Relaxed point defects in HfSiO4 (I41/a)

Each is one defect in a periodic cell, named by the atoms that it adds and removes. Nearby atoms may have rearranged, and its site needn't be the most stable one. Unless it was free, the lattice is the bulk crystal's, which may come from another functional.

One interstitial Ni atom (Hf18NiO72Si18, charge +2, atomic moments summing to 2 μB), loosely relaxed in r2SCAN:
109
Lattice="0 0 -10.4608 -7.0799 -7.0799 -5.2304 -7.0799 7.0799 -5.2304" pbc="T T T"
O -13.413 -0.051 -18.808
O -11.062 -0.048 -17.799
Hf -9.48 -1.178 -16.97
Si -11.8 1.193 -17.001
Hf -9.407 3.515 -17.023
O -8.313 -4.294 -16.205
O -10.567 -2.798 -16.179
O -13.028 0.446 -16.18
O -8.314 0.432 -16.184
O -10.578 1.96 -16.184
O -8.306 5.163 -16.168
O -8.295 -1.938 -15.196
O -10.569 -0.426 -15.19
O -8.325 2.813 -15.2
Si -7.066 -5.888 -14.387
Hf -9.424 -3.523 -14.392
Si -11.796 -1.176 -14.371
Si -7.077 -1.155 -14.409
Hf -9.424 1.168 -14.388
Si -7.06 3.526 -14.41
O -7.804 -4.639 -13.588
O -11.036 -2.404 -13.565
O -6.253 -2.333 -13.579
O -12.557 0.051 -13.567
O -7.844 0.05 -13.579
O -11.042 2.26 -13.557
O -6.337 2.314 -13.583
O -7.775 4.744 -13.541
O -3.925 -2.491 -12.676
O -5.516 0.134 -12.681
O -5.47 -4.675 -12.607
O -8.672 -2.415 -12.581
O -10.182 0.049 -12.581
O -8.692 2.321 -12.582
O -3.967 2.32 -12.605
O -5.453 4.775 -12.569
Si -4.722 -1.178 -12.143
Hf -7.07 -3.551 -11.794
Si -9.435 -1.183 -11.78
Hf -11.801 1.154 -11.77
Hf -7.108 1.211 -11.793
Hf -2.367 1.195 -11.797
Si -4.715 3.534 -11.77
Si -9.437 3.55 -11.761
Hf -7.033 5.902 -11.737
O -5.891 -1.897 -11.126
O -3.551 -0.455 -11.133
O -8.204 -5.139 -10.973
O -10.66 -1.923 -10.958
O -12.935 -0.43 -10.958
O -10.664 2.78 -10.964
O -5.939 2.769 -10.954
O -8.21 -0.435 -10.939
O -8.204 4.296 -10.95
O -5.958 -4.282 -9.988
O -8.202 -2.8 -9.959
O -10.678 0.433 -9.969
O -1.233 0.446 -9.958
O -8.189 1.914 -9.97
O -3.476 1.929 -9.988
O -5.943 5.152 -9.959
O -3.52 -2.77 -9.898
O -5.914 0.417 -9.899
Ni -4.716 -1.176 -9.753
Hf -7.09 -5.907 -9.158
Si -9.45 -3.545 -9.157
Hf -11.796 -1.176 -9.152
Si -9.454 1.2 -9.179
Hf -7.09 3.561 -9.157
Si -4.738 -3.64 -9.116
Hf -7.286 -1.155 -9.092
Hf -2.148 -1.198 -9.088
Si -4.697 1.288 -9.116
O -8.709 -4.792 -8.357
O -5.503 -2.315 -8.376
O -3.929 -0.037 -8.376
O -10.177 2.414 -8.354
O -10.18 -2.301 -8.348
O -8.738 -0.017 -8.312
O -5.471 2.468 -8.327
O -8.672 4.679 -8.347
O -6.317 -4.735 -7.388
O -7.824 2.406 -7.354
O -3.119 2.38 -7.389
O -7.851 -2.298 -7.344
O -3.106 -2.3 -7.348
O -6.328 -0.053 -7.349
O -1.583 -0.055 -7.341
O -6.336 4.676 -7.35
Si -7.088 -3.537 -6.542
Hf -4.718 -1.178 -6.485
Si -7.078 1.176 -6.532
Si -2.348 1.183 -6.542
Hf -4.715 3.571 -6.539
Si -7.081 5.91 -6.548
O -5.849 -2.787 -5.746
O -3.589 0.433 -5.748
O -5.853 1.948 -5.732
O -5.852 -5.153 -4.765
O -3.583 -1.946 -4.764
O -5.851 -0.407 -4.766
O -3.582 2.799 -4.765
O -1.136 -0.416 -4.735
O -5.835 4.294 -4.738
Hf -4.702 -3.575 -3.964
Hf -4.732 1.222 -3.963
Si -2.356 -1.195 -3.949
O -3.179 -0.015 -3.123
O -0.764 0.061 -2.12

One interstitial Ni atom (Hf18NiO72Si18, charge +4), loosely relaxed in r2SCAN:
109
Lattice="0 0 -10.4608 -7.0799 -7.0799 -5.2304 -7.0799 7.0799 -5.2304" pbc="T T T"
O -13.473 -0.121 -18.82
O -11.065 -0.071 -17.845
Hf -9.429 3.534 -17.111
Hf -9.457 -1.255 -17.049
Si -11.797 1.169 -17.033
O -8.313 -4.271 -16.224
O -10.582 -2.829 -16.231
O -13.022 0.431 -16.2
O -8.353 0.412 -16.205
O -10.583 1.95 -16.227
O -8.289 5.118 -16.207
O -10.622 -0.512 -15.271
O -8.321 -1.926 -15.198
O -8.418 2.727 -15.059
Hf -9.509 0.911 -14.484
Si -6.961 3.451 -14.455
Si -7.063 -5.896 -14.36
Hf -9.446 -3.549 -14.412
Si -11.821 -1.213 -14.364
Si -7.082 -1.202 -14.375
O -10.987 2.495 -13.754
Ni -9.465 3.548 -13.749
O -7.934 4.639 -13.68
O -7.841 -4.675 -13.578
O -11.042 -2.431 -13.583
O -12.487 0.094 -13.591
O -7.833 0.066 -13.598
O -6.34 -2.406 -13.517
O -6.356 2.261 -13.536
O -5.504 -4.7 -12.611
O -8.699 -2.422 -12.599
O -3.942 -2.425 -12.615
O -10.169 0.057 -12.609
O -3.999 2.273 -12.615
O -5.53 4.726 -12.612
O -5.509 -0.004 -12.541
O -8.81 2.494 -12.411
Hf -7.143 -3.586 -11.791
Si -9.433 -1.194 -11.778
Si -4.67 -1.19 -11.793
Hf -7.074 1.174 -11.754
Hf -2.346 1.236 -11.831
Si -4.741 3.51 -11.796
Hf -11.847 1.126 -11.734
Hf -7.033 5.934 -11.731
Si -9.525 3.656 -11.255
O -8.236 -5.174 -10.977
O -10.667 -1.941 -10.977
O -12.938 -0.45 -10.973
O -8.172 -0.459 -10.982
O -3.444 -0.421 -10.999
O -10.807 2.721 -10.875
O -5.939 2.758 -10.937
O -8.089 4.342 -10.882
O -5.694 -2.096 -10.804
O -6.023 -4.329 -9.999
O -8.202 -2.796 -9.989
O -10.668 0.386 -9.983
O -5.99 0.423 -9.967
O -1.179 0.498 -10.046
O -3.481 1.9 -9.982
O -8.315 1.998 -10.024
O -5.947 5.156 -9.966
O -3.358 -2.712 -9.878
Si -4.892 -3.342 -9.396
Hf -2.312 -0.9 -9.255
Hf -7.086 -5.913 -9.158
Si -9.445 -3.558 -9.197
Hf -11.787 -1.188 -9.168
Si -9.48 1.173 -9.161
Si -4.737 1.181 -9.18
Hf -7.137 -1.155 -9.143
Hf -7.019 3.546 -9.143
O -8.697 -4.783 -8.368
O -10.194 -2.332 -8.37
O -3.992 -0.072 -8.378
O -8.688 -0.027 -8.354
O -5.486 -2.268 -8.325
O -10.216 2.404 -8.349
O -5.47 2.38 -8.318
O -8.641 4.657 -8.332
O -6.295 -4.777 -7.361
O -7.817 -2.308 -7.375
O -1.637 -0.071 -7.384
O -3.119 2.386 -7.37
O -6.293 4.672 -7.379
O -3.08 -2.416 -7.252
O -6.341 -0.04 -7.332
O -7.842 2.411 -7.343
Si -7.065 -3.543 -6.56
Hf -4.8 -1.171 -6.557
Hf -4.688 3.528 -6.556
Si -7.081 5.882 -6.572
Si -7.116 1.168 -6.539
Si -2.391 1.159 -6.544
O -3.635 0.392 -5.755
O -5.858 -2.794 -5.711
O -5.979 1.97 -5.635
O -3.362 -2.123 -4.859
O -1.121 -0.407 -4.752
O -3.6 2.755 -4.762
O -5.815 4.287 -4.755
O -5.854 -5.185 -4.725
O -5.812 -0.487 -4.72
Hf -4.794 -3.591 -3.897
Si -2.292 -1.198 -3.922
Hf -4.711 1.143 -3.926
O -3.152 -0.028 -3.157
O -0.755 0.029 -2.161

One interstitial Ni atom (Hf18NiO72Si18), loosely relaxed in r2SCAN:
109
Lattice="0 0 -10.4608 -7.0799 -7.0799 -5.2304 -7.0799 7.0799 -5.2304" pbc="T T T"
O -13.414 -0.066 -18.855
O -11.09 -0.099 -17.814
Hf -9.438 -1.189 -16.995
Si -11.85 1.138 -17.045
Hf -9.416 3.563 -17.012
O -13.22 0.424 -16.332
O -10.447 1.903 -16.331
O -8.316 -4.29 -16.186
O -10.569 -2.815 -16.208
O -8.264 0.418 -16.152
O -8.305 5.178 -16.193
O -8.277 -1.96 -15.2
O -10.489 -0.546 -15.212
O -8.293 2.817 -15.206
Ni -11.644 1.476 -14.908
Si -7.08 -5.895 -14.393
Hf -9.431 -3.549 -14.391
Si -11.766 -1.24 -14.413
Si -7.062 -1.2 -14.387
Hf -9.326 1.18 -14.369
Si -7.068 3.554 -14.385
O -7.827 -4.669 -13.57
O -11.047 -2.448 -13.568
O -6.32 -2.417 -13.562
O -12.507 0.044 -13.649
O -6.336 2.304 -13.587
O -7.847 4.772 -13.585
O -7.809 0.001 -13.537
O -11.036 2.539 -13.334
O -5.467 -4.649 -12.57
O -8.697 -2.406 -12.576
O -3.963 -2.398 -12.572
O -10.19 0.075 -12.571
O -5.46 0.059 -12.573
O -8.666 2.305 -12.569
O -3.982 2.297 -12.586
O -5.489 4.743 -12.607
Hf -7.093 -3.519 -11.767
Si -9.444 -1.165 -11.771
Si -4.718 -1.173 -11.764
Hf -7.065 1.177 -11.755
Hf -2.368 1.186 -11.773
Si -9.459 3.537 -11.782
Si -4.727 3.533 -11.784
Hf -7.123 5.859 -11.794
Hf -11.786 1.221 -11.728
O -10.676 -1.919 -10.967
O -5.954 -1.915 -10.955
O -12.919 -0.41 -10.992
O -3.487 -0.424 -10.952
O -5.952 2.786 -10.961
O -8.224 4.268 -10.953
O -8.252 -5.117 -10.943
O -8.218 -0.42 -10.946
O -10.638 2.797 -10.892
O -8.222 -2.766 -9.965
O -3.486 -2.77 -9.951
O -10.673 0.436 -9.953
O -5.948 0.433 -9.962
O -1.233 0.448 -9.981
O -3.488 1.929 -9.967
O -5.94 5.14 -9.989
O -6.02 -4.203 -9.901
O -8.186 1.915 -9.949
Hf -7.15 -5.906 -9.162
Si -9.448 -3.526 -9.161
Hf -11.8 -1.182 -9.164
Hf -2.359 -1.149 -9.155
Si -9.441 1.197 -9.153
Si -4.722 1.19 -9.151
Hf -7.087 3.541 -9.164
Si -4.73 -3.419 -9.092
Hf -7.11 -1.146 -9.147
O -10.182 2.429 -8.351
O -8.712 -4.752 -8.335
O -10.192 -2.301 -8.342
O -5.484 -2.206 -8.321
O -8.709 -0.033 -8.319
O -3.967 -0.029 -8.336
O -5.474 2.421 -8.349
O -8.688 4.674 -8.345
O -6.336 -0.028 -7.351
O -1.613 -0.03 -7.368
O -3.115 2.414 -7.358
O -6.327 4.683 -7.365
O -6.355 -4.788 -7.331
O -7.83 -2.308 -7.347
O -3.101 -2.257 -7.315
O -7.822 2.421 -7.344
Si -7.083 -3.539 -6.53
Hf -4.726 -1.155 -6.521
Si -7.074 1.195 -6.532
Si -2.366 1.187 -6.545
Hf -4.721 3.542 -6.541
Si -7.074 5.911 -6.549
O -5.839 -2.793 -5.734
O -3.594 0.446 -5.725
O -5.839 1.937 -5.727
O -1.161 -0.445 -4.752
O -5.843 -5.137 -4.724
O -3.612 -1.913 -4.716
O -5.839 -0.429 -4.725
O -3.605 2.808 -4.733
O -5.853 4.305 -4.748
Hf -4.704 -3.53 -3.908
Si -2.373 -1.181 -3.919
Hf -4.716 1.189 -3.92
O -3.105 0.06 -3.108
O -0.745 0.054 -2.14

One interstitial Ni atom (Hf18NiO72Si18, charge -2), loosely relaxed in r2SCAN:
109
Lattice="0 0 -10.4608 -7.0799 -7.0799 -5.2304 -7.0799 7.0799 -5.2304" pbc="T T T"
O -13.406 -0.076 -18.819
O -11.058 -0.086 -17.846
Hf -9.432 -1.187 -17.024
Si -11.775 1.156 -17.023
Hf -9.394 3.537 -17.044
O -10.506 1.846 -16.251
O -8.228 -4.248 -16.234
O -10.55 -2.803 -16.206
O -13.015 0.432 -16.199
O -8.282 0.391 -16.196
O -8.239 5.128 -16.217
O -8.328 -1.9 -15.175
O -10.588 -0.48 -15.225
O -8.171 2.705 -15.182
Ni -9.873 3.502 -14.638
Si -7.052 -5.92 -14.419
Hf -9.4 -3.546 -14.423
Si -11.798 -1.232 -14.397
Si -7.054 -1.227 -14.37
Hf -9.436 1.046 -14.365
Si -7.01 3.533 -14.344
O -7.829 -4.709 -13.603
O -11.045 -2.463 -13.606
O -6.339 -2.498 -13.626
O -12.552 -0.02 -13.588
O -11.07 2.138 -13.601
O -7.794 4.748 -13.554
O -7.762 0.01 -13.53
O -6.272 2.295 -13.533
O -5.464 -4.706 -12.593
O -8.711 -2.439 -12.602
O -10.177 -0.039 -12.618
O -8.68 2.282 -12.565
O -3.913 2.317 -12.581
O -5.457 4.755 -12.587
O -5.382 0.052 -12.487
O -4.01 -2.461 -12.4
Hf -7.113 -3.58 -11.814
Si -9.426 -1.223 -11.752
Hf -7.037 1.135 -11.762
Hf -11.757 1.156 -11.802
Hf -2.265 1.198 -11.78
Si -9.43 3.527 -11.761
Si -4.698 3.527 -11.781
Hf -7.085 5.884 -11.795
Si -4.759 -1.23 -11.51
O -6.369 -1.828 -11.264
O -8.222 -5.189 -10.961
O -10.675 -1.964 -10.969
O -12.893 -0.457 -10.983
O -3.343 -0.381 -11.027
O -10.666 2.779 -10.97
O -5.925 2.783 -10.965
O -8.196 4.276 -10.962
O -8.297 -0.371 -10.918
O -6.009 -4.215 -9.985
O -8.264 -2.784 -9.986
O -10.654 0.407 -9.984
O -1.167 0.429 -10.03
O -5.95 0.474 -9.964
O -8.187 1.938 -9.97
O -3.459 1.937 -9.956
O -5.947 5.124 -9.993
O -4.769 -1.716 -9.813
Hf -7.036 -5.911 -9.172
Si -9.447 -3.554 -9.151
Si -4.81 -3.339 -9.205
Hf -11.789 -1.183 -9.173
Hf -7.019 -1.235 -9.203
Hf -2.454 -1.174 -9.223
Si -9.409 1.151 -9.186
Hf -7.067 3.524 -9.168
Si -4.698 1.201 -9.142
O -8.64 -4.762 -8.366
O -10.209 -2.321 -8.358
O -8.657 -0.065 -8.362
O -10.175 2.377 -8.374
O -8.675 4.662 -8.357
O -5.455 2.422 -8.346
O -3.968 0.038 -8.25
O -5.726 -2.634 -7.967
O -1.6 -0.072 -7.365
O -7.788 2.372 -7.374
O -6.301 4.642 -7.37
O -6.339 -4.915 -7.31
O -7.904 -2.294 -7.349
O -3.124 -2.274 -7.264
O -6.317 -0.102 -7.341
O -3.095 2.404 -7.331
Si -6.955 -3.495 -6.671
Si -2.365 1.141 -6.553
Si -7.045 5.889 -6.568
Hf -4.724 -1.199 -6.461
Si -7.059 1.147 -6.546
Hf -4.707 3.503 -6.541
O -3.566 0.398 -5.692
O -5.814 1.883 -5.74
O -5.853 -2.8 -5.628
O -1.096 -0.456 -4.753
O -5.789 -5.189 -4.72
O -3.592 -1.941 -4.66
O -5.823 -0.447 -4.693
O -3.59 2.757 -4.717
O -5.802 4.261 -4.727
Hf -4.72 -3.572 -3.898
Si -2.33 -1.171 -3.918
Hf -4.679 1.141 -3.864
O -3.049 0.079 -3.135
O -0.727 0.011 -2.171

One interstitial Ni atom (Hf18NiO72Si18, charge -1, atomic moments summing to 0.8 μB), loosely relaxed in r2SCAN:
109
Lattice="0 0 -10.4608 -7.0799 -7.0799 -5.2304 -7.0799 7.0799 -5.2304" pbc="T T T"
O -13.38 -0.042 -18.803
O -11.047 -0.055 -17.811
Hf -9.447 -1.196 -16.997
Si -11.801 1.179 -17.011
Hf -9.478 3.566 -17.039
O -8.307 -4.271 -16.184
O -10.554 -2.81 -16.184
O -13.031 0.43 -16.196
O -8.323 0.42 -16.186
O -10.568 1.941 -16.209
O -8.326 5.137 -16.219
O -8.324 -1.915 -15.195
O -10.599 -0.458 -15.219
O -8.215 2.769 -15.158
Si -7.058 -5.904 -14.393
Hf -9.434 -3.545 -14.385
Si -11.811 -1.208 -14.385
Si -7.068 -1.208 -14.381
Hf -9.43 1.094 -14.388
Si -6.996 3.537 -14.345
Ni -9.776 3.514 -13.98
O -7.835 -4.69 -13.583
O -6.36 -2.476 -13.619
O -11.062 -2.44 -13.581
O -12.581 -0.001 -13.573
O -11.154 2.135 -13.605
O -7.79 0.014 -13.548
O -6.28 2.291 -13.536
O -7.722 4.787 -13.542
O -3.966 -2.374 -12.729
O -5.467 -4.664 -12.581
O -8.706 -2.424 -12.584
O -10.205 -0.011 -12.604
O -5.413 -0.017 -12.552
O -3.942 2.301 -12.571
O -5.438 4.757 -12.562
O -8.651 2.19 -12.459
Hf -7.106 -3.556 -11.787
Si -9.447 -1.201 -11.76
Hf -7.016 1.102 -11.755
Hf -11.806 1.153 -11.778
Hf -2.325 1.184 -11.78
Si -4.706 3.516 -11.756
Hf -7.078 5.886 -11.781
Si -4.679 -1.293 -11.655
Si -9.407 3.508 -11.722
O -6.149 -1.889 -11.058
O -8.226 -5.168 -10.952
O -10.675 -1.952 -10.951
O -12.922 -0.458 -10.968
O -3.444 -0.336 -11.006
O -10.679 2.78 -10.97
O -8.264 -0.414 -10.929
O -5.918 2.753 -10.936
O -8.166 4.252 -10.944
O -3.952 -2.497 -10.413
O -6.007 -4.286 -9.98
O -8.25 -2.798 -9.974
O -10.671 0.421 -9.969
O -5.933 0.391 -9.958
O -1.153 0.429 -10.026
O -5.951 5.126 -9.975
O -8.18 1.91 -9.916
O -3.472 1.932 -9.933
Hf -7.083 -5.921 -9.165
Si -9.456 -3.558 -9.152
Si -4.76 -3.498 -9.24
Hf -11.791 -1.181 -9.153
Hf -7.12 -1.194 -9.162
Hf -2.376 -1.137 -9.207
Si -9.438 1.169 -9.154
Si -4.717 1.175 -9.151
Hf -7.075 3.523 -9.146
O -5.512 -2.299 -8.357
O -10.198 2.403 -8.361
O -8.679 4.662 -8.362
O -8.676 -4.769 -8.347
O -10.192 -2.318 -8.34
O -8.713 -0.067 -8.331
O -3.997 -0.054 -8.33
O -5.478 2.388 -8.331
O -7.84 -2.317 -7.355
O -1.59 -0.029 -7.383
O -6.351 -4.796 -7.344
O -6.362 -0.048 -7.348
O -7.847 2.415 -7.327
O -3.108 2.409 -7.341
O -6.33 4.643 -7.341
O -3.062 -2.216 -7.234
Si -7.077 -3.546 -6.551
Si -2.362 1.164 -6.55
Hf -4.731 -1.171 -6.549
Si -7.093 1.183 -6.529
Hf -4.72 3.515 -6.53
Si -7.082 5.887 -6.55
O -5.848 -2.795 -5.751
O -3.594 0.426 -5.738
O -5.847 1.91 -5.72
O -3.579 -1.933 -4.761
O -1.121 -0.456 -4.762
O -5.834 -5.154 -4.742
O -5.842 -0.455 -4.732
O -3.602 2.764 -4.719
O -5.798 4.274 -4.728
Hf -4.717 -3.525 -3.949
Si -2.36 -1.19 -3.938
Hf -4.706 1.128 -3.894
O -3.066 0.074 -3.155
O -0.743 0.031 -2.146

One interstitial Ni atom (Hf18NiO72Si18, charge +1, atomic moments summing to 1 μB), loosely relaxed in r2SCAN:
109
Lattice="0 0 -10.4608 -7.0799 -7.0799 -5.2304 -7.0799 7.0799 -5.2304" pbc="T T T"
O -13.395 -0.041 -18.805
O -11.045 -0.059 -17.838
Hf -9.436 3.527 -17.058
Hf -9.45 -1.227 -17.04
Si -11.8 1.168 -17.027
O -8.326 -4.294 -16.194
O -10.563 -2.818 -16.205
O -13.028 0.426 -16.202
O -8.318 0.398 -16.216
O -10.56 1.91 -16.216
O -8.331 5.144 -16.193
O -8.196 2.781 -15.252
O -8.321 -1.928 -15.2
O -10.619 -0.48 -15.246
Hf -9.449 1 -14.473
Si -7.073 -5.897 -14.381
Hf -9.447 -3.548 -14.398
Si -11.827 -1.206 -14.381
Si -7.073 -1.197 -14.395
Si -6.982 3.559 -14.403
Ni -9.517 3.346 -13.909
O -7.83 -4.665 -13.584
O -11.059 -2.428 -13.584
O -6.335 -2.416 -13.57
O -12.567 0.028 -13.574
O -7.812 0.051 -13.595
O -11.169 2.264 -13.603
O -6.324 2.311 -13.561
O -7.759 4.808 -13.609
O -5.477 -4.672 -12.588
O -8.698 -2.414 -12.598
O -3.97 -2.419 -12.583
O -10.185 0.037 -12.627
O -5.474 0.045 -12.58
O -3.978 2.294 -12.594
O -5.461 4.764 -12.585
O -8.706 2.349 -12.448
Hf -7.107 -3.545 -11.785
Si -9.438 -1.183 -11.785
Si -4.725 -1.186 -11.777
Hf -11.828 1.155 -11.777
Hf -7.072 1.18 -11.763
Hf -2.371 1.184 -11.787
Si -4.722 3.525 -11.778
Hf -7.055 5.906 -11.774
Si -9.457 3.58 -11.548
O -8.223 -5.162 -10.968
O -10.669 -1.925 -10.976
O -5.944 -1.945 -10.954
O -12.945 -0.44 -10.966
O -8.209 -0.426 -10.98
O -3.49 -0.44 -10.961
O -5.946 2.781 -10.953
O -10.735 2.779 -10.926
O -8.163 4.316 -10.894
O -6.039 -4.304 -9.997
O -8.22 -2.789 -9.983
O -3.556 -2.816 -9.967
O -10.666 0.426 -9.991
O -5.963 0.428 -9.971
O -1.217 0.439 -9.978
O -8.226 1.944 -9.962
O -3.488 1.91 -9.971
O -5.96 5.14 -9.972
Hf -7.112 -5.927 -9.16
Si -9.443 -3.552 -9.175
Si -4.856 -3.561 -9.18
Hf -11.782 -1.17 -9.169
Hf -7.098 -1.176 -9.171
Hf -2.346 -1.088 -9.174
Si -9.446 1.171 -9.159
Si -4.728 1.173 -9.163
Hf -7.06 3.531 -9.144
O -8.701 -4.783 -8.357
O -10.192 -2.322 -8.361
O -8.696 -0.065 -8.364
O -3.982 -0.062 -8.35
O -10.199 2.403 -8.353
O -5.488 -2.315 -8.335
O -5.467 2.398 -8.341
O -8.681 4.662 -8.332
O -6.355 -4.783 -7.351
O -7.837 -2.324 -7.366
O -6.339 -0.063 -7.36
O -1.604 -0.043 -7.376
O -7.835 2.39 -7.364
O -3.109 2.396 -7.365
O -3.074 -2.283 -7.26
O -6.334 4.652 -7.348
Si -7.092 -3.548 -6.539
Hf -4.743 -1.179 -6.534
Si -7.078 1.169 -6.549
Si -2.368 1.168 -6.545
Hf -4.703 3.527 -6.55
Si -7.094 5.886 -6.549
O -5.868 -2.793 -5.724
O -3.593 0.408 -5.738
O -5.845 1.912 -5.735
O -3.588 2.772 -4.754
O -5.778 4.288 -4.758
O -5.856 -5.159 -4.746
O -3.55 -1.984 -4.745
O -5.833 -0.452 -4.739
O -1.138 -0.431 -4.739
Hf -4.748 -3.554 -3.914
Si -2.354 -1.191 -3.917
Hf -4.716 1.168 -3.93
O -3.125 0.031 -3.122
O -0.768 0.036 -2.127

One interstitial Ni atom (Hf18NiO72Si18, charge +3, atomic moments summing to 1 μB), loosely relaxed in r2SCAN:
109
Lattice="0 0 -10.4608 -7.0799 -7.0799 -5.2304 -7.0799 7.0799 -5.2304" pbc="T T T"
O -13.441 -0.088 -18.817
O -11.052 -0.066 -17.845
Hf -9.448 -1.25 -17.063
Hf -9.434 3.526 -17.089
Si -11.795 1.168 -17.032
O -8.314 -4.287 -16.223
O -10.57 -2.825 -16.228
O -13.021 0.429 -16.203
O -8.334 0.396 -16.222
O -10.573 1.929 -16.212
O -8.312 5.123 -16.201
O -10.616 -0.509 -15.266
O -8.317 -1.929 -15.208
O -8.353 2.735 -15.109
Hf -9.485 0.915 -14.497
Si -7.07 -5.895 -14.369
Hf -9.444 -3.55 -14.409
Si -11.823 -1.213 -14.371
Si -7.075 -1.202 -14.393
Si -6.982 3.512 -14.422
Ni -9.471 3.498 -13.756
O -11.03 2.341 -13.662
O -7.879 4.72 -13.656
O -7.836 -4.667 -13.586
O -11.046 -2.432 -13.586
O -12.519 0.065 -13.586
O -7.82 0.064 -13.61
O -6.334 -2.41 -13.548
O -6.354 2.288 -13.549
O -5.494 -4.693 -12.605
O -8.693 -2.413 -12.603
O -3.964 -2.431 -12.581
O -10.166 0.05 -12.623
O -5.493 0.041 -12.571
O -3.99 2.286 -12.614
O -5.504 4.742 -12.611
O -8.777 2.507 -12.402
Hf -7.117 -3.551 -11.786
Si -9.434 -1.19 -11.781
Si -4.717 -1.182 -11.792
Hf -11.834 1.128 -11.755
Hf -7.072 1.191 -11.762
Hf -2.362 1.213 -11.82
Si -4.732 3.52 -11.794
Hf -7.039 5.926 -11.757
Si -9.528 3.676 -11.288
O -8.22 -5.166 -10.975
O -10.67 -1.934 -10.982
O -12.945 -0.449 -10.972
O -8.194 -0.428 -10.987
O -3.476 -0.44 -10.978
O -5.871 -1.979 -10.908
O -10.797 2.731 -10.883
O -5.943 2.776 -10.949
O -8.105 4.358 -10.87
O -6.005 -4.311 -10.001
O -8.214 -2.793 -9.994
O -10.671 0.398 -9.988
O -5.99 0.447 -9.975
O -1.201 0.477 -10.02
O -3.485 1.905 -9.984
O -8.304 2.005 -10.013
O -5.946 5.15 -9.974
O -3.424 -2.791 -9.851
Hf -7.096 -5.921 -9.165
Si -9.444 -3.558 -9.192
Si -4.853 -3.523 -9.202
Hf -11.79 -1.182 -9.174
Hf -7.108 -1.171 -9.179
Hf -2.326 -0.953 -9.224
Si -9.47 1.171 -9.164
Si -4.736 1.183 -9.178
Hf -7.029 3.55 -9.141
O -8.698 -4.787 -8.368
O -10.194 -2.329 -8.374
O -3.995 -0.066 -8.372
O -8.68 -0.04 -8.374
O -5.477 -2.3 -8.336
O -10.212 2.397 -8.342
O -5.467 2.391 -8.328
O -8.65 4.662 -8.318
O -6.3 -4.765 -7.377
O -7.82 -2.319 -7.384
O -6.338 -0.057 -7.357
O -1.625 -0.056 -7.383
O -3.114 2.388 -7.367
O -6.308 4.665 -7.369
O -7.838 2.405 -7.347
O -3.101 -2.368 -7.236
Si -7.073 -3.545 -6.557
Hf -4.778 -1.172 -6.554
Si -7.095 1.162 -6.555
Hf -4.695 3.523 -6.555
Si -7.091 5.88 -6.564
Si -2.376 1.167 -6.54
O -5.86 -2.793 -5.72
O -3.61 0.389 -5.746
O -5.916 1.931 -5.686
O -3.393 -2.11 -4.818
O -3.594 2.76 -4.764
O -5.81 4.279 -4.763
O -5.862 -5.178 -4.741
O -5.808 -0.482 -4.732
O -1.125 -0.409 -4.744
Hf -4.785 -3.593 -3.897
Si -2.303 -1.196 -3.912
Hf -4.717 1.156 -3.933
O -3.149 -0.015 -3.146
O -0.762 0.034 -2.147
